Relaxed structures: Pbam Bi2Al4O9(100) on I-42d CuInS2(110)

2 cells of Bi2Al4O9(100) on 2 of CuInS2(110), with [010] along [1-10]; the film is strained by −2.2% and −4.0% in the plane and +3.0% along its normal. The learned potential PET-MAD placed the film on the substrate, for up to three pairs of terminations. DFT then relaxed up to 6 Å on each side of the interface, with the rest of the substrate held and the rest of the film rigid, and the same atoms of each slab alone.

The interface (40 Al, 20 Bi, 24 Cu, 24 In, 90 O and 48 S atoms), relaxed in r2SCAN+rVV10:
246
Lattice="4.4591 6.3681 0 -9.0945 6.3681 0 0 0 57.6" pbc="T T F"
S 1.046 3.769 6.946
S -1.272 10.137 6.946
S -1.075 0.843 7.07
S -3.393 7.211 7.07
Cu -0.854 2.984 7.746
In -5.427 5.997 7.678
In 1.35 5.997 7.678
Cu -3.172 9.352 7.746
Cu -4.719 3.312 8.928
Cu 2.058 3.312 8.928
S -2.435 3.916 9.015
S -4.753 10.284 9.015
In -9.027 6.399 9.095
In -2.251 6.399 9.095
S -6.765 7.344 9.235
S 0.012 7.344 9.235
S -5.639 4.064 10.921
S 1.138 4.064 10.921
In -1.183 3.179 11.03
Cu -5.688 6.367 11.03
Cu 1.089 6.367 11.03
In -3.501 9.547 11.03
S -3.504 7.072 11.155
S 3.273 7.072 11.155
S -6.908 7.072 12.867
S -0.131 7.072 12.867
Cu 0 0 12.979
In -4.547 3.184 12.979
In 2.229 3.184 12.979
Cu -2.318 6.368 12.979
S -2.231 4.072 13.092
S -4.549 10.441 13.092
S -1.072 0.888 14.81
S -3.39 7.256 14.81
Cu -1.159 3.184 14.923
In -5.706 6.368 14.923
In 1.071 6.368 14.923
Cu -3.477 9.552 14.923
S 1.028 3.888 15.036
S -1.29 10.256 15.036
S -2.36 3.888 16.753
S -4.678 10.256 16.753
In 0 0 16.866
Cu -4.547 3.184 16.866
Cu 2.23 3.184 16.866
In -2.318 6.368 16.866
S -6.778 7.256 16.979
S -0.001 7.257 16.979
S -5.619 4.072 18.697
S 1.157 4.073 18.697
In -1.159 3.184 18.81
Cu -5.706 6.368 18.81
Cu 1.071 6.368 18.81
In -3.477 9.552 18.81
S -3.519 7.072 18.923
S 3.257 7.072 18.923
S -6.908 7.072 20.641
S -0.131 7.072 20.641
Cu 0 0 20.753
In -4.547 3.184 20.753
In 2.23 3.184 20.753
Cu -2.318 6.368 20.753
S -2.231 4.072 20.866
S -4.549 10.441 20.866
S -1.072 0.888 22.584
S -3.39 7.256 22.584
Cu -1.159 3.184 22.697
In -5.706 6.368 22.697
In 1.071 6.368 22.697
Cu -3.477 9.552 22.697
S 1.028 3.888 22.81
S -1.29 10.256 22.81
S -2.405 3.936 24.468
S -4.695 10.205 24.542
In -4.573 12.661 24.556
In -2.42 6.424 24.716
S -6.79 7.325 24.68
Cu -0.124 9.533 24.712
Cu 2.156 3.28 24.776
S -0.041 7.206 24.793
In -0.875 3.34 26.337
S -5.816 4.109 26.454
Cu -5.673 6.454 26.465
S 3.236 7.183 26.461
Cu 1.022 6.396 26.716
In -3.703 9.539 26.744
S 1.373 4.101 26.769
S -3.513 7.087 26.827
In 0.318 8.981 27.533
Cu -4.462 12.499 27.874
S -6.97 7.17 28.24
S -2.26 4.091 28.277
S 0.532 6.991 28.898
S -4.572 10.529 28.876
In -6.733 9.352 29.412
Bi -5.217 5.406 29.646
Bi -0.922 1.885 29.68
Cu -1.043 5.955 29.815
O 0.343 3.346 30.789
O -4.253 6.705 30.988
O -4.442 4.077 31.186
O -1.899 5.174 31.241
O -6.627 5.627 31.189
O -6.464 8.419 31.248
O 0.044 0.809 31.261
O -2.103 2.421 31.28
Al -3.671 2.742 31.906
Al -8.176 5.849 31.876
Al -1.118 3.864 32.149
Al -3.421 5.483 32.144
Al 1.1 2.226 32.183
Al -5.656 7.063 32.157
O -0.067 7.841 32.586
O -4.582 10.964 32.572
O -0.406 2.511 33.235
O -2.871 3.823 33.223
O -7.418 6.987 33.203
O -0.296 5.028 33.321
O -4.954 5.678 33.267
O 1.931 3.418 33.353
O -2.604 6.609 33.361
O -4.892 8.195 33.379
Al -0.87 6.67 33.544
Bi 2.789 7.068 33.575
Al -5.423 9.844 33.555
Bi -1.745 10.254 33.574
Bi 0.562 3.89 34.891
Bi -3.978 7.051 34.903
Al -3.096 3.5 34.998
Al -7.636 6.68 34.995
O 1.792 5.635 35.12
O -2.758 8.816 35.122
O -0.289 0.29 35.17
O -2.518 1.85 35.181
O -4.84 3.466 35.184
O -7.068 5.031 35.181
O -0.573 7.085 35.214
O -5.127 10.281 35.217
O -2.381 4.514 36.224
Al 3.296 5.279 36.224
Al 0.946 6.929 36.223
O -6.929 7.699 36.224
Al -1.251 8.463 36.224
Al -3.602 10.114 36.223
O 2.305 4.003 37.244
O 0.078 5.568 37.249
O -2.242 7.187 37.244
O -4.469 8.752 37.249
O 2.452 6.57 37.315
O 0.254 8.273 37.298
O -2.095 9.754 37.315
O -4.293 11.457 37.298
Al -1.672 5.535 37.439
Al -6.22 8.719 37.439
Bi -0.798 1.95 37.565
Bi -5.345 5.134 37.565
Bi 1.432 5.133 38.847
Bi -3.115 8.317 38.847
Al 0.559 8.718 38.972
Al -3.989 11.903 38.972
O 0.221 3.387 39.096
O -1.973 5.09 39.114
O -4.326 6.571 39.096
O -6.52 8.274 39.114
O 0.078 0.819 39.166
O -2.15 2.386 39.165
O -4.469 4.003 39.166
O -6.698 5.57 39.165
Al 1.067 2.096 40.186
Al -1.283 3.747 40.19
Al -3.48 5.28 40.186
Al -5.83 6.931 40.19
O -0.153 7.7 40.187
O -4.701 10.884 40.187
O 1.935 3.457 41.209
O -0.296 5.025 41.209
O -2.612 6.641 41.209
O -4.844 8.209 41.209
O -0.439 2.452 41.28
O -2.789 3.938 41.262
O -4.986 5.636 41.28
O -7.336 7.122 41.262
Al -0.863 6.679 41.401
Al -5.41 9.863 41.401
Bi 2.81 7.078 41.529
Bi -1.738 10.262 41.529
Bi 0.581 3.893 42.811
Bi -3.966 7.077 42.811
Al -3.092 3.495 42.936
Al -7.639 6.679 42.936
O -0.294 0.275 43.131
O -2.528 1.84 43.13
O -4.841 3.459 43.131
O -7.075 5.024 43.13
O 1.789 5.638 43.059
O -0.558 7.122 43.075
O -2.758 8.822 43.059
O -5.105 10.306 43.075
Al 0.946 6.929 44.15
Al -3.602 10.114 44.15
O -2.381 4.514 44.151
Al 3.296 5.279 44.151
O -6.929 7.699 44.151
Al -1.251 8.463 44.151
O 2.299 3.991 45.189
O 0.074 5.55 45.191
O 2.453 6.577 45.24
O -2.249 7.175 45.189
O 0.268 8.297 45.152
O -4.473 8.734 45.191
O -2.094 9.761 45.24
O -4.279 11.481 45.152
Al -1.669 5.531 45.388
Al -6.217 8.715 45.388
Bi -0.784 1.956 45.473
Bi -5.331 5.14 45.473
Bi 1.44 5.132 46.8
Bi -3.107 8.316 46.8
Al 0.541 8.687 46.826
Al -4.006 11.871 46.826
O 0.095 0.79 47.004
O -2.18 2.386 47.004
O -4.452 3.974 47.004
O -6.727 5.57 47.004
O 0.189 3.344 47.18
O -1.873 5.241 47.182
O -4.358 6.528 47.18
O -6.42 8.425 47.182
O -0.275 7.524 47.768
O -4.823 10.708 47.768
Al 0.879 1.887 48.219
Al -1.414 3.495 48.222
Al -3.668 5.071 48.219
Al -5.961 6.679 48.222
Al -1.134 6.292 48.529
Al -5.681 9.476 48.529
O -2.785 3.937 49.191
O -7.332 7.121 49.191
O 1.986 3.575 49.348
O -0.212 5.103 49.344
O -2.561 6.759 49.348
O -4.759 8.287 49.344
O -0.492 2.367 49.376
O -5.039 5.551 49.376
Bi 0.432 3.687 50.653
Bi -4.116 6.871 50.653

The strained slab of Pbam Bi2Al4O9(100) alone (40 Al, 20 Bi and 90 O atoms), relaxed in r2SCAN+rVV10:
150
Lattice="4.4591 6.3681 0 -9.0945 6.3681 0 0 0 34.56" pbc="T T F"
Bi -0.78 2.142 6.821
Bi -5.327 5.326 6.822
O -2.449 2.013 7.947
O -6.996 5.197 7.947
O 0.18 3.484 8.06
O -4.368 6.669 8.06
O 0.026 0.872 8.218
O -4.522 4.056 8.218
O -2.016 5.066 8.251
O -6.563 8.251 8.251
Al -3.658 2.734 8.916
Al -8.206 5.918 8.916
Al 1.119 2.313 9.186
Al -3.428 5.497 9.186
Al -1.071 4.058 9.284
Al -5.618 7.242 9.284
O -0.261 8.058 9.725
O -4.808 11.243 9.725
O -0.45 2.544 10.282
O -2.861 3.751 10.263
O -4.997 5.728 10.282
O -7.408 6.935 10.263
O -0.254 5.144 10.438
O -4.801 8.329 10.437
O 1.924 3.392 10.455
O -2.624 6.576 10.455
Al -0.896 6.763 10.641
Al -5.443 9.947 10.641
Bi 2.809 7.074 10.653
Bi -1.738 10.258 10.653
Bi 0.558 3.904 11.982
Bi -3.989 7.088 11.983
Al -3.085 3.491 12.072
Al -7.633 6.675 12.072
O 1.804 5.63 12.209
O -2.743 8.814 12.209
O -0.286 0.312 12.259
O -2.516 1.849 12.288
O -4.833 3.496 12.259
O -7.063 5.033 12.288
O -0.573 7.104 12.313
O -5.12 10.289 12.313
O -2.377 4.523 13.31
Al 3.301 5.287 13.31
Al 0.95 6.937 13.309
O -6.924 7.707 13.31
Al -1.246 8.471 13.31
Al -3.597 10.121 13.309
O 2.31 4.011 14.33
O 0.083 5.576 14.334
O -2.237 7.195 14.33
O -4.465 8.76 14.334
O 2.457 6.578 14.401
O 0.258 8.281 14.384
O -2.09 9.762 14.401
O -4.289 11.465 14.384
Al -1.668 5.543 14.525
Al -6.215 8.727 14.525
Bi -0.793 1.958 14.65
Bi -5.341 5.142 14.65
Bi 1.436 5.141 15.933
Bi -3.111 8.325 15.933
Al 0.563 8.726 16.058
Al -3.984 11.911 16.058
O 0.226 3.395 16.182
O -1.969 5.098 16.199
O -4.321 6.579 16.182
O -6.516 8.282 16.199
O 0.082 0.827 16.251
O -2.146 2.394 16.25
O -4.465 4.011 16.251
O -6.693 5.578 16.25
Al 1.072 2.104 17.272
Al -1.279 3.755 17.276
Al -3.475 5.288 17.272
Al -5.826 6.939 17.276
O -0.149 7.708 17.272
O -4.696 10.893 17.272
O 1.939 3.465 18.295
O -2.785 3.946 18.348
O -0.292 5.033 18.295
O -2.608 6.649 18.295
O -7.332 7.13 18.348
O -4.839 8.217 18.295
O -0.434 2.46 18.366
O -4.981 5.644 18.366
Al -0.858 6.687 18.487
Al -5.405 9.871 18.487
Bi 2.814 7.086 18.615
Bi -1.733 10.27 18.615
Bi 0.586 3.901 19.897
Bi -3.961 7.085 19.897
Al -3.088 3.503 20.022
Al -7.635 6.687 20.022
O 1.794 5.646 20.144
O -2.753 8.83 20.144
O -0.289 0.283 20.217
O -2.523 1.848 20.216
O -4.836 3.467 20.217
O -7.07 5.032 20.216
O -0.553 7.13 20.16
O -5.101 10.314 20.16
O -2.377 4.523 21.237
Al 3.301 5.287 21.236
Al 0.95 6.937 21.235
O -6.924 7.707 21.237
Al -1.246 8.471 21.236
Al -3.597 10.121 21.235
O 0.273 8.305 22.238
O -4.274 11.489 22.238
O 2.303 3.999 22.274
O 0.078 5.558 22.276
O 2.458 6.585 22.326
O -2.244 7.183 22.274
O -4.469 8.742 22.276
O -2.089 9.769 22.326
Al -1.665 5.539 22.474
Al -6.212 8.723 22.474
Bi -0.78 1.964 22.558
Bi -5.327 5.148 22.558
Bi 1.445 5.14 23.885
Bi -3.103 8.324 23.885
Al 0.546 8.695 23.912
Al -4.002 11.879 23.912
O 0.1 0.798 24.089
O -2.175 2.394 24.089
O -4.447 3.982 24.089
O -6.723 5.578 24.089
O 0.194 3.352 24.266
O -1.868 5.249 24.268
O -4.354 6.536 24.266
O -6.416 8.433 24.268
O -0.271 7.532 24.854
O -4.818 10.716 24.854
Al 0.884 1.895 25.305
Al -1.41 3.503 25.308
Al -3.663 5.079 25.305
Al -5.957 6.687 25.308
Al -1.129 6.3 25.615
Al -5.677 9.484 25.615
O -2.78 3.945 26.276
O -7.328 7.129 26.276
O 1.991 3.583 26.434
O -0.207 5.111 26.43
O -2.557 6.767 26.434
O -4.755 8.295 26.43
O -0.487 2.375 26.462
O -5.035 5.559 26.462
Bi 0.436 3.695 27.739
Bi -4.111 6.879 27.739
